Relaxed point defects in Zr3Sn7O20 (P2/m)

Each is one defect in a periodic cell, named by the atoms that it adds and removes. Nearby atoms may have rearranged, and its site needn't be the most stable one. Unless it was free, the lattice is the bulk crystal's, which may come from another functional.

O in place of one Zr atom (O121Sn42Zr17, charge -1, atomic moments summing to 0.9 μB), loosely relaxed in r2SCAN:
180
Lattice="-0.0108 0 -9.6037 0 -9.6353 0 -24.0119 0 -0.1109" pbc="T T T"
Zr -19.167 -9.633 -9.676
O -23.237 -9.369 -9.679
Zr -19.168 -6.422 -9.682
Sn -14.375 -6.425 -9.664
Sn -14.379 -3.214 -9.661
Sn -14.375 -0.005 -9.668
Zr -4.879 -6.422 -9.622
Zr -0.062 -3.061 -9.597
Zr -0.138 -6.414 -9.504
O -20.071 -8.02 -8.709
O -15.306 -8.035 -8.749
O -10.601 -8.03 -8.748
O -5.844 -8.036 -8.705
O -20.085 -4.811 -8.741
O -15.308 -4.822 -8.744
O -10.601 -4.819 -8.747
O -5.859 -4.81 -8.717
O -20.109 -1.618 -8.744
O -15.307 -1.605 -8.746
O -10.602 -1.607 -8.749
O -5.84 -1.602 -8.709
O -0.976 -4.8 -8.615
O -22.406 -9.53 -8.474
O -1.033 -7.798 -8.528
O -0.995 -1.753 -8.537
O -22.471 -6.394 -8.257
O -17.661 -6.425 -8.197
O -12.955 -6.426 -8.177
O -8.239 -6.423 -8.178
O -22.488 -3.213 -8.244
O -17.658 -3.217 -8.212
O -12.955 -3.214 -8.177
O -8.242 -3.212 -8.177
O -17.664 -0.007 -8.192
O -12.955 -0.002 -8.179
O -8.243 -0.001 -8.181
O -3.42 -9.629 -8.131
O -3.45 -6.393 -8.111
O -3.434 -3.222 -8.125
Sn -16.729 -8.032 -7.275
Sn -12.014 -8.032 -7.261
Sn -7.289 -8.03 -7.255
Sn -21.573 -7.94 -7.284
Sn -21.597 -4.804 -7.315
Sn -16.744 -4.817 -7.267
Sn -12.015 -4.819 -7.26
Sn -7.287 -4.816 -7.25
Sn -21.583 -1.66 -7.313
Sn -16.74 -1.617 -7.27
Sn -12.014 -1.606 -7.261
Sn -7.286 -1.606 -7.258
Sn -2.467 -8.026 -7.204
Sn -2.467 -4.807 -7.205
Sn -2.451 -1.596 -7.216
O -20.714 -9.634 -6.452
O -20.625 -6.383 -6.353
O -15.817 -6.424 -6.329
O -11.099 -6.425 -6.335
O -6.379 -6.422 -6.313
O -20.647 -3.226 -6.345
O -15.807 -3.215 -6.337
O -11.098 -3.213 -6.335
O -6.38 -3.211 -6.313
O -15.823 -0.007 -6.327
O -11.097 -0.001 -6.335
O -6.391 0 -6.32
O -1.56 -9.627 -6.221
O -1.589 -6.39 -6.181
O -1.57 -3.23 -6.203
O -23.063 -8.028 -5.894
O -18.216 -8.031 -5.854
O -23.058 -4.843 -5.864
O -23.069 -1.576 -5.925
O -13.457 -8.032 -5.787
O -8.742 -8.029 -5.787
O -3.959 -8.024 -5.786
O -18.205 -4.805 -5.809
O -13.452 -4.821 -5.783
O -8.742 -4.818 -5.786
O -3.954 -4.814 -5.764
O -18.226 -1.641 -5.839
O -13.453 -1.607 -5.784
O -8.741 -1.607 -5.789
O -3.952 -1.606 -5.792
Zr -19.139 -6.416 -4.877
Sn -14.374 -6.426 -4.861
Sn -9.65 -6.424 -4.86
Sn -14.372 -3.214 -4.862
Sn -9.649 -3.212 -4.861
Zr -19.134 -0.014 -4.942
Sn -14.375 -0.003 -4.862
Sn -9.648 -0.001 -4.862
Zr -0.047 -9.632 -4.804
Zr -4.855 -6.423 -4.818
Zr -0.052 -6.424 -4.806
Zr -19.195 -3.241 -4.839
Zr -4.851 -3.205 -4.82
Zr -0.015 -3.214 -4.833
Zr -4.865 0 -4.831
O -20.083 -8.05 -3.99
O -20.098 -1.577 -3.979
O -15.307 -8.033 -3.944
O -10.593 -8.031 -3.946
O -5.833 -8.023 -3.895
O -0.947 -8.03 -3.881
O -20.12 -4.864 -3.917
O -15.306 -4.819 -3.944
O -10.594 -4.818 -3.946
O -5.819 -4.815 -3.882
O -15.309 -1.61 -3.945
O -10.593 -1.606 -3.946
O -5.837 -1.608 -3.9
O -0.907 -1.624 -3.87
O -0.908 -4.803 -3.835
O -22.489 -9.629 -3.451
O -22.459 -3.24 -3.504
O -22.557 -6.505 -3.357
O -17.653 -6.429 -3.393
O -12.949 -6.426 -3.377
O -8.232 -6.424 -3.381
O -3.346 -6.437 -3.355
O -17.672 -3.216 -3.38
O -12.949 -3.213 -3.378
O -8.233 -3.212 -3.38
O -3.35 -3.195 -3.361
O -17.668 -0.003 -3.424
O -12.951 -0.002 -3.377
O -8.232 0 -3.38
O -3.397 -0.004 -3.398
Sn -21.516 -8.077 -2.542
Sn -16.734 -8.036 -2.465
Sn -12.007 -8.031 -2.461
Sn -21.653 -4.844 -2.451
Sn -16.722 -4.822 -2.458
Sn -12.008 -4.819 -2.46
Sn -7.288 -4.817 -2.451
Sn -21.561 -1.626 -2.544
Sn -16.737 -1.606 -2.468
Sn -12.007 -1.607 -2.461
Sn -2.416 -8.064 -2.381
Sn -7.285 -8.03 -2.45
Sn -2.428 -4.817 -2.419
Sn -7.284 -1.605 -2.45
Sn -2.4 -1.572 -2.387
O -20.657 -6.473 -1.552
O -20.575 -3.247 -1.625
O -20.591 -0.019 -1.594
O -6.375 -9.634 -1.517
O -1.541 -9.631 -1.517
O -15.799 -6.431 -1.533
O -11.092 -6.425 -1.534
O -6.385 -6.421 -1.513
O -1.472 -6.427 -1.504
O -15.804 -3.21 -1.533
O -11.091 -3.213 -1.535
O -6.38 -3.213 -1.517
O -1.526 -3.22 -1.479
O -15.808 -0.003 -1.54
O -11.092 -0.001 -1.535
O -22.931 -1.755 -1.121
O -18.2 -8.035 -1.021
O -13.444 -8.033 -0.983
O -8.738 -8.029 -0.985
O -3.953 -8.007 -0.984
O -23.073 -4.82 -1.018
O -18.188 -4.834 -1.02
O -13.446 -4.818 -0.984
O -8.74 -4.818 -0.985
O -3.922 -4.826 -0.984
O -18.192 -1.595 -1.014
O -13.445 -1.609 -0.984
O -8.738 -1.607 -0.985
O -3.954 -1.616 -0.991
O -22.857 -8.184 -0.756
Sn -9.644 -6.423 -0.056
Zr -19.156 -3.218 -0.113
Sn -9.645 -3.213 -0.057
Sn -9.645 -0.001 -0.058
Zr -4.854 -3.209 -0.032
Zr -4.834 0 -0.037

O in place of one Zr atom (O121Sn42Zr17, charge -3, atomic moments summing to 0.9 μB), loosely relaxed in r2SCAN:
180
Lattice="-0.0108 0 -9.6037 0 -9.6353 0 -24.0119 0 -0.1109" pbc="T T T"
Zr -0.015 -6.421 -9.574
Zr -0.016 -3.214 -9.574
O -18.538 -0.023 -9.098
O -15.261 -8.028 -8.716
O -10.564 -8.031 -8.741
O -5.835 -8.028 -8.718
O -1.02 -8.042 -8.678
O -20.1 -4.815 -8.713
O -15.263 -4.816 -8.733
O -10.564 -4.818 -8.74
O -5.831 -4.818 -8.716
O -1.058 -4.818 -8.695
O -15.26 -1.606 -8.715
O -10.565 -1.604 -8.741
O -5.835 -1.607 -8.718
O -1.019 -1.592 -8.678
O -20.237 -7.798 -8.618
O -20.253 -1.839 -8.626
O -22.618 -9.633 -8.188
O -22.653 -6.388 -8.17
O -17.599 -6.433 -8.206
O -12.919 -6.424 -8.198
O -8.213 -6.424 -8.186
O -22.658 -3.248 -8.167
O -17.599 -3.196 -8.206
O -12.919 -3.211 -8.198
O -8.213 -3.212 -8.185
O -12.921 0.001 -8.198
O -8.214 -0.001 -8.185
O -3.417 -6.427 -8.147
O -3.417 -3.209 -8.147
O -17.563 0 -8.147
O -3.419 -0.001 -8.149
Sn -21.616 -8.025 -7.274
Sn -12.016 -8.029 -7.271
Sn -7.274 -8.03 -7.26
Sn -21.552 -4.816 -7.328
Sn -16.776 -4.815 -7.3
Sn -12.016 -4.817 -7.27
Sn -7.273 -4.818 -7.26
Sn -21.621 -1.609 -7.273
Sn -12.016 -1.605 -7.271
Sn -7.274 -1.606 -7.26
Sn -16.706 -7.959 -7.22
Sn -2.435 -8.031 -7.221
Sn -2.444 -4.818 -7.214
Sn -16.704 -1.672 -7.218
Sn -2.435 -1.605 -7.22
O -15.797 -9.632 -6.361
O -11.055 -6.425 -6.36
O -11.056 -3.208 -6.359
O -11.065 0.001 -6.353
O -15.766 -6.378 -6.318
O -6.36 -6.424 -6.33
O -1.555 -6.422 -6.269
O -15.766 -3.254 -6.318
O -6.36 -3.211 -6.33
O -1.555 -3.214 -6.269
O -20.742 0 -6.277
O -6.358 0 -6.332
O -1.576 0 -6.261
O -20.783 -6.398 -6.225
O -20.784 -3.234 -6.225
O -23.148 -8.04 -5.879
O -18.224 -8.03 -5.851
O -23.123 -4.818 -5.864
O -18.269 -4.816 -5.89
O -23.15 -1.595 -5.879
O -13.423 -8.022 -5.782
O -8.707 -8.03 -5.783
O -3.946 -8.027 -5.794
O -13.389 -4.816 -5.758
O -8.706 -4.817 -5.783
O -3.948 -4.818 -5.791
O -18.223 -1.603 -5.849
O -13.424 -1.61 -5.783
O -8.707 -1.605 -5.784
O -3.946 -1.609 -5.794
Zr -19.186 -9.634 -4.865
Sn -14.366 -9.633 -4.87
Zr -23.985 -6.418 -4.915
Zr -19.178 -6.416 -4.879
Sn -9.643 -6.423 -4.869
Zr -23.986 -3.218 -4.914
Zr -19.178 -3.217 -4.879
Sn -9.643 -3.211 -4.869
Sn -9.644 0 -4.87
Sn -14.366 -6.409 -4.831
Zr -4.851 -6.425 -4.833
Sn -14.366 -3.224 -4.831
Zr -4.85 -3.211 -4.833
Zr -4.844 0 -4.838
Zr -0.019 0 -4.774
O -20.087 -8.021 -3.925
O -15.255 -8.036 -3.945
O -10.56 -8.03 -3.943
O -5.825 -8.032 -3.912
O -1.005 -8.014 -3.871
O -20.073 -4.817 -3.885
O -15.232 -4.816 -3.894
O -10.558 -4.817 -3.941
O -5.828 -4.818 -3.912
O -0.984 -4.818 -3.862
O -20.087 -1.611 -3.924
O -15.255 -1.597 -3.947
O -10.56 -1.605 -3.943
O -5.825 -1.603 -3.912
O -1.006 -1.622 -3.871
O -17.584 -9.633 -3.502
O -17.559 -6.387 -3.54
O -17.559 -3.247 -3.542
O -22.575 -0.001 -3.477
O -22.532 -6.44 -3.443
O -12.886 -6.427 -3.386
O -8.212 -6.425 -3.391
O -3.4 -6.423 -3.352
O -22.532 -3.195 -3.443
O -12.886 -3.207 -3.386
O -8.212 -3.212 -3.391
O -3.4 -3.214 -3.352
O -12.898 0 -3.396
O -8.214 -0.001 -3.39
O -3.394 0 -3.354
Sn -16.748 -8.021 -2.496
Sn -11.994 -8.032 -2.455
Sn -7.274 -8.031 -2.461
Sn -21.601 -4.817 -2.483
Sn -11.99 -4.817 -2.452
Sn -7.274 -4.818 -2.461
Sn -16.748 -1.611 -2.499
Sn -11.993 -1.602 -2.455
Sn -7.274 -1.605 -2.462
Sn -21.56 -8.06 -2.444
Sn -2.424 -8.029 -2.412
Sn -16.787 -4.816 -2.43
Sn -2.424 -4.818 -2.418
Sn -21.56 -1.575 -2.443
Sn -2.424 -1.607 -2.412
O -11.035 -9.634 -1.553
O -15.696 -6.408 -1.61
O -11.032 -6.427 -1.552
O -15.697 -3.222 -1.61
O -11.031 -3.207 -1.552
O -15.758 0.001 -1.571
O -20.751 -6.408 -1.54
O -6.356 -6.424 -1.534
O -1.565 -6.422 -1.46
O -20.75 -3.227 -1.541
O -6.356 -3.211 -1.534
O -1.565 -3.214 -1.459
O -20.803 0.001 -1.518
O -6.357 0 -1.533
O -1.547 0 -1.469
O -18.158 -7.792 -1.187
O -18.165 -1.842 -1.198
O -23.169 -8.003 -1.085
O -23.151 -4.818 -1.081
O -23.169 -1.633 -1.085
O -13.388 -8.033 -0.96
O -8.694 -8.03 -0.972
O -3.942 -8.032 -0.995
O -18.214 -4.816 -1.02
O -8.695 -4.817 -0.974
O -3.945 -4.818 -0.997
O -13.387 -1.6 -0.96
O -8.694 -1.605 -0.972
O -3.942 -1.604 -0.995
O -13.361 -4.817 -0.945
Zr -19.182 -6.56 -0.09
Sn -14.374 -6.42 -0.079
Sn -9.629 -6.423 -0.056
Sn -14.374 -3.213 -0.08
Sn -9.629 -3.212 -0.056
Zr -19.183 -3.071 -0.09
Zr -23.968 0 -0.114
Sn -14.383 0.001 -0.075
Sn -9.629 0 -0.057
Zr -4.844 -6.424 -0.04
Zr -4.843 -3.212 -0.04
Zr -4.847 0 -0.035

O in place of one Sn atom (O121Sn41Zr18, charge -2), loosely relaxed in r2SCAN:
180
Lattice="-0.0108 0 -9.6037 0 -9.6353 0 -24.0119 0 -0.1109" pbc="T T T"
Zr -23.97 -9.627 -9.663
Sn -14.382 -6.439 -9.667
Zr -19.162 -3.23 -9.682
Sn -14.375 -3.227 -9.663
Zr -19.172 -0.006 -9.677
Sn -14.382 -0.019 -9.661
Zr -19.201 -6.49 -9.641
O -19.874 -8.092 -8.789
O -15.278 -8.043 -8.731
O -10.58 -8.039 -8.743
O -5.829 -8.029 -8.709
O -0.988 -8.006 -8.658
O -20.118 -4.82 -8.699
O -15.283 -4.833 -8.737
O -10.579 -4.828 -8.743
O -5.832 -4.823 -8.709
O -20.072 -1.64 -8.742
O -15.268 -1.629 -8.718
O -10.581 -1.616 -8.743
O -5.827 -1.606 -8.706
O -1.038 -1.629 -8.705
O -0.928 -4.818 -8.618
O -22.53 -3.11 -8.265
O -22.617 -0.165 -8.343
O -3.4 -9.623 -8.155
O -17.618 -6.429 -8.214
O -12.933 -6.436 -8.187
O -8.224 -6.431 -8.185
O -3.382 -6.415 -8.162
O -17.637 -3.231 -8.194
O -12.927 -3.228 -8.187
O -8.222 -3.218 -8.187
O -3.396 -3.223 -8.158
O -17.603 -0.038 -8.21
O -12.93 -0.012 -8.187
O -8.224 -0.007 -8.188
O -22.568 -6.308 -7.999
O -21.501 -7.16 -7.426
Sn -16.752 -8.047 -7.276
Sn -12.014 -8.04 -7.264
Sn -7.282 -8.035 -7.258
Sn -16.742 -4.838 -7.263
Sn -12.012 -4.832 -7.263
Sn -7.282 -4.824 -7.258
Sn -21.616 -4.597 -7.275
Sn -16.731 -1.627 -7.252
Sn -12.014 -1.618 -7.264
Sn -7.282 -1.61 -7.258
Sn -21.594 -1.46 -7.292
Sn -2.43 -8.024 -7.208
Sn -2.431 -4.81 -7.209
Sn -2.442 -1.601 -7.229
O -15.795 -6.442 -6.332
O -11.072 -6.435 -6.348
O -6.367 -6.428 -6.324
O -1.554 -6.409 -6.262
O -20.933 -6.332 -6.335
O -15.783 -3.243 -6.335
O -11.074 -3.224 -6.347
O -6.369 -3.217 -6.327
O -1.564 -3.197 -6.255
O -20.65 -3.116 -6.329
O -15.787 -0.006 -6.334
O -11.074 -0.011 -6.348
O -6.37 -0.003 -6.326
O -1.558 -0.005 -6.273
O -20.575 -0.164 -6.239
O -18.248 -4.848 -5.854
O -23.213 -8.025 -5.793
O -18.218 -8.007 -5.84
O -13.423 -8.043 -5.773
O -8.722 -8.038 -5.783
O -3.941 -8.025 -5.789
O -13.424 -4.833 -5.773
O -8.722 -4.825 -5.782
O -3.942 -4.82 -5.786
O -23.112 -4.713 -5.85
O -23.111 -1.618 -5.84
O -18.143 -1.642 -5.778
O -13.428 -1.623 -5.778
O -8.721 -1.614 -5.783
O -3.952 -1.606 -5.804
Zr -23.953 -6.437 -4.975
Zr -23.979 -9.579 -4.948
Zr -19.143 -6.451 -4.852
Sn -14.372 -6.437 -4.86
Sn -9.647 -6.433 -4.863
Zr -19.153 -3.2 -4.872
Sn -14.37 -3.23 -4.852
Sn -9.648 -3.22 -4.863
Zr -19.219 -0.007 -4.922
Sn -14.373 -0.017 -4.859
Sn -9.649 -0.009 -4.864
Zr -4.853 -6.424 -4.828
Zr -4.85 -3.209 -4.835
Zr -0.049 -3.175 -4.753
Zr -4.848 -0.001 -4.833
O -20.125 -4.845 -3.966
O -20.077 -8.011 -3.897
O -15.27 -8.041 -3.932
O -10.577 -8.039 -3.943
O -5.831 -8.03 -3.909
O -15.276 -4.837 -3.927
O -10.575 -4.828 -3.943
O -5.827 -4.816 -3.906
O -15.268 -1.626 -3.931
O -10.577 -1.616 -3.942
O -5.831 -1.608 -3.91
O -0.987 -7.996 -3.822
O -0.982 -4.814 -3.839
O -20.038 -1.646 -3.846
O -0.996 -1.579 -3.828
O -22.496 -9.633 -3.435
O -22.511 -6.419 -3.429
O -17.638 -6.425 -3.446
O -12.922 -6.436 -3.385
O -8.221 -6.43 -3.385
O -17.619 -3.255 -3.419
O -22.514 -3.219 -3.427
O -12.919 -3.226 -3.383
O -8.222 -3.218 -3.384
O -17.607 -0.025 -3.423
O -12.924 -0.013 -3.385
O -8.223 -0.006 -3.385
O -3.399 -6.425 -3.332
O -3.395 -3.199 -3.35
O -3.41 -0.001 -3.346
Sn -16.731 -8.059 -2.482
Sn -21.589 -8.03 -2.489
Sn -12.008 -8.041 -2.459
Sn -7.281 -8.035 -2.457
Sn -21.594 -4.825 -2.49
Sn -12.004 -4.832 -2.458
Sn -7.28 -4.824 -2.458
Sn -21.587 -1.611 -2.491
Sn -16.739 -1.624 -2.477
Sn -12.006 -1.617 -2.458
Sn -7.28 -1.61 -2.459
Sn -2.421 -8.037 -2.413
Sn -16.733 -4.835 -2.444
Sn -2.434 -4.815 -2.432
Sn -2.425 -1.594 -2.398
O -15.772 -6.444 -1.562
O -15.761 -3.226 -1.551
O -20.669 -6.424 -1.538
O -11.064 -6.436 -1.544
O -6.363 -6.428 -1.527
O -20.673 -3.233 -1.537
O -11.063 -3.224 -1.545
O -6.366 -3.216 -1.525
O -1.547 -3.229 -1.454
O -20.679 -0.007 -1.541
O -15.767 -0.025 -1.541
O -11.064 -0.01 -1.546
O -6.363 -0.004 -1.526
O -1.558 -9.63 -1.445
O -1.54 -6.409 -1.425
O -18.169 -8.031 -1.087
O -23.139 -1.627 -1.138
O -23.075 -7.982 -1.05
O -13.418 -8.045 -0.97
O -8.714 -8.038 -0.978
O -3.935 -8.026 -0.99
O -23.068 -4.835 -1.026
O -18.187 -4.835 -1.023
O -13.416 -4.834 -0.971
O -8.714 -4.826 -0.979
O -3.936 -4.817 -0.994
O -18.17 -1.666 -1.041
O -13.409 -1.621 -0.965
O -8.714 -1.614 -0.98
O -3.94 -1.612 -0.984
Sn -9.64 -6.432 -0.059
Sn -9.639 -3.22 -0.059
Sn -9.641 -0.01 -0.06
Zr -4.843 -6.424 -0.038
Zr -0.043 -6.434 -0.01
Zr -4.851 -3.215 -0.036
Zr -0.003 -3.184 -0.011
Zr -4.844 0.001 -0.038

O in place of one Sn atom (O121Sn41Zr18, charge -4), loosely relaxed in r2SCAN:
180
Lattice="-0.0108 0 -9.6037 0 -9.6353 0 -24.0119 0 -0.1109" pbc="T T T"
Zr -23.962 -9.623 -9.711
Zr -23.939 -6.444 -9.685
Zr -23.989 -3.225 -9.681
Zr -19.15 -3.19 -9.684
Zr -19.327 -9.556 -9.55
Sn -14.393 -9.625 -9.647
Zr -19.22 -6.436 -9.617
Sn -14.396 -6.418 -9.644
Sn -14.384 -3.203 -9.647
O -22.182 -9.109 -8.875
O -15.271 -8.025 -8.698
O -10.579 -8.025 -8.735
O -5.836 -8.027 -8.728
O -1.004 -8.035 -8.689
O -20.057 -4.766 -8.71
O -15.253 -4.804 -8.696
O -10.578 -4.814 -8.734
O -5.841 -4.827 -8.723
O -1.05 -4.794 -8.721
O -1.074 -1.651 -8.743
O -20.135 -1.642 -8.708
O -15.261 -1.597 -8.701
O -10.576 -1.602 -8.733
O -5.842 -1.596 -8.721
O -19.858 -7.951 -8.613
O -22.606 -6.174 -8.365
O -12.923 -9.63 -8.178
O -8.227 -9.633 -8.176
O -3.416 -9.632 -8.154
O -17.584 -6.384 -8.202
O -12.924 -6.419 -8.177
O -8.228 -6.423 -8.177
O -3.413 -6.431 -8.154
O -22.511 -3.229 -8.224
O -17.617 -3.199 -8.182
O -12.917 -3.205 -8.179
O -8.222 -3.21 -8.179
O -17.636 -0.013 -8.18
O -3.439 -3.22 -8.138
O -22.911 -0.351 -7.937
Sn -16.78 -8.02 -7.255
Sn -12.021 -8.025 -7.25
Sn -7.265 -8.028 -7.261
Sn -21.591 -4.883 -7.287
Sn -12.02 -4.813 -7.251
Sn -7.268 -4.819 -7.259
Sn -12.019 -1.599 -7.25
Sn -7.27 -1.602 -7.255
Sn -2.407 -8.035 -7.231
Sn -16.736 -4.803 -7.229
Sn -2.419 -4.82 -7.235
Sn -21.547 -1.693 -7.198
Sn -16.744 -1.595 -7.235
Sn -2.426 -1.613 -7.243
O -15.765 -9.618 -6.337
O -11.061 -9.63 -6.346
O -6.366 -9.633 -6.325
O -15.76 -6.425 -6.333
O -11.063 -6.419 -6.345
O -6.366 -6.423 -6.326
O -1.554 -6.42 -6.284
O -20.636 -3.284 -6.294
O -15.737 -3.2 -6.342
O -11.065 -3.207 -6.341
O -6.365 -3.211 -6.329
O -1.565 -3.213 -6.265
O -20.583 -0.261 -6.259
O -1.557 -0.02 -6.282
O -20.594 -6.191 -6.208
O -23.137 -4.773 -5.869
O -23.157 -8.021 -5.84
O -18.177 -8.026 -5.79
O -8.715 -8.026 -5.78
O -3.938 -8.032 -5.804
O -8.715 -4.814 -5.78
O -3.945 -4.821 -5.805
O -23.087 -1.705 -5.799
O -18.128 -1.637 -5.753
O -8.716 -1.603 -5.779
O -3.948 -1.605 -5.808
O -13.406 -8.026 -5.742
O -18.115 -4.795 -5.744
O -13.408 -4.812 -5.746
O -13.408 -1.594 -5.745
Zr -23.913 -9.606 -5.021
Zr -23.93 -6.469 -4.986
Zr -19.235 -9.633 -4.927
Sn -9.644 -9.63 -4.86
Zr -19.235 -6.426 -4.909
Sn -9.642 -6.42 -4.86
Sn -9.644 -3.209 -4.858
Sn -14.395 -9.627 -4.83
Sn -14.386 -6.42 -4.836
Zr -4.822 -6.426 -4.833
Zr -19.154 -3.22 -4.845
Sn -14.376 -3.201 -4.831
Zr -4.823 -3.213 -4.838
Zr -4.82 0.001 -4.83
Zr -0.039 -3.231 -4.735
O -20.067 -8.035 -3.872
O -15.26 -8.021 -3.888
O -10.572 -8.025 -3.935
O -5.834 -8.03 -3.922
O -0.97 -8.044 -3.873
O -0.994 -4.855 -3.853
O -15.25 -4.808 -3.893
O -10.571 -4.815 -3.934
O -5.827 -4.815 -3.917
O -15.258 -1.602 -3.888
O -10.571 -1.602 -3.934
O -5.827 -1.608 -3.916
O -0.991 -1.586 -3.867
O -20 -4.788 -3.79
O -20.022 -1.636 -3.827
O -22.445 -6.391 -3.502
O -22.472 -0.025 -3.484
O -12.914 -9.63 -3.371
O -8.223 -9.634 -3.381
O -17.605 -6.407 -3.395
O -12.913 -6.418 -3.373
O -8.222 -6.421 -3.381
O -3.403 -6.428 -3.355
O -22.487 -3.211 -3.445
O -17.601 -3.201 -3.371
O -12.907 -3.206 -3.372
O -8.222 -3.211 -3.382
O -3.391 -3.212 -3.36
O -17.604 -0.007 -3.414
O -3.402 -9.63 -3.346
Sn -21.609 -8.024 -2.518
Sn -16.794 -8.028 -2.451
Sn -7.269 -8.028 -2.461
Sn -21.579 -4.811 -2.477
Sn -7.267 -4.817 -2.461
Sn -21.573 -1.602 -2.486
Sn -7.271 -1.604 -2.461
Sn -12.011 -8.025 -2.448
Sn -2.368 -8.024 -2.423
Sn -16.752 -4.818 -2.441
Sn -12.007 -4.814 -2.446
Sn -2.404 -4.821 -2.407
Sn -16.775 -1.583 -2.422
Sn -12.007 -1.599 -2.447
Sn -2.398 -1.599 -2.416
O -20.673 -9.61 -1.551
O -15.765 -9.62 -1.527
O -11.054 -9.629 -1.539
O -20.721 -6.431 -1.492
O -15.772 -6.424 -1.519
O -11.053 -6.42 -1.54
O -6.363 -6.423 -1.532
O -20.683 -3.204 -1.501
O -15.77 -3.199 -1.517
O -11.055 -3.207 -1.537
O -6.375 -3.209 -1.525
O -1.537 -3.206 -1.477
O -6.367 0.001 -1.531
O -1.559 -0.002 -1.452
O -1.601 -6.409 -1.429
O -23.244 -7.982 -1.295
O -23.158 -4.784 -1.164
O -23.099 -1.626 -1.098
O -18.217 -8.035 -1.022
O -8.709 -8.026 -0.976
O -3.947 -8.034 -1.014
O -18.172 -4.792 -0.996
O -13.405 -4.813 -0.951
O -8.71 -4.815 -0.977
O -3.961 -4.802 -1.01
O -18.202 -1.559 -0.969
O -8.712 -1.601 -0.977
O -3.95 -1.615 -1.005
O -13.399 -8.021 -0.942
O -13.401 -1.597 -0.948
Sn -9.636 -9.631 -0.05
Zr -4.821 -9.632 -0.052
Sn -9.635 -6.42 -0.051
Zr -4.814 -6.426 -0.053
Sn -9.634 -3.209 -0.051
Zr -4.843 -3.21 -0.033
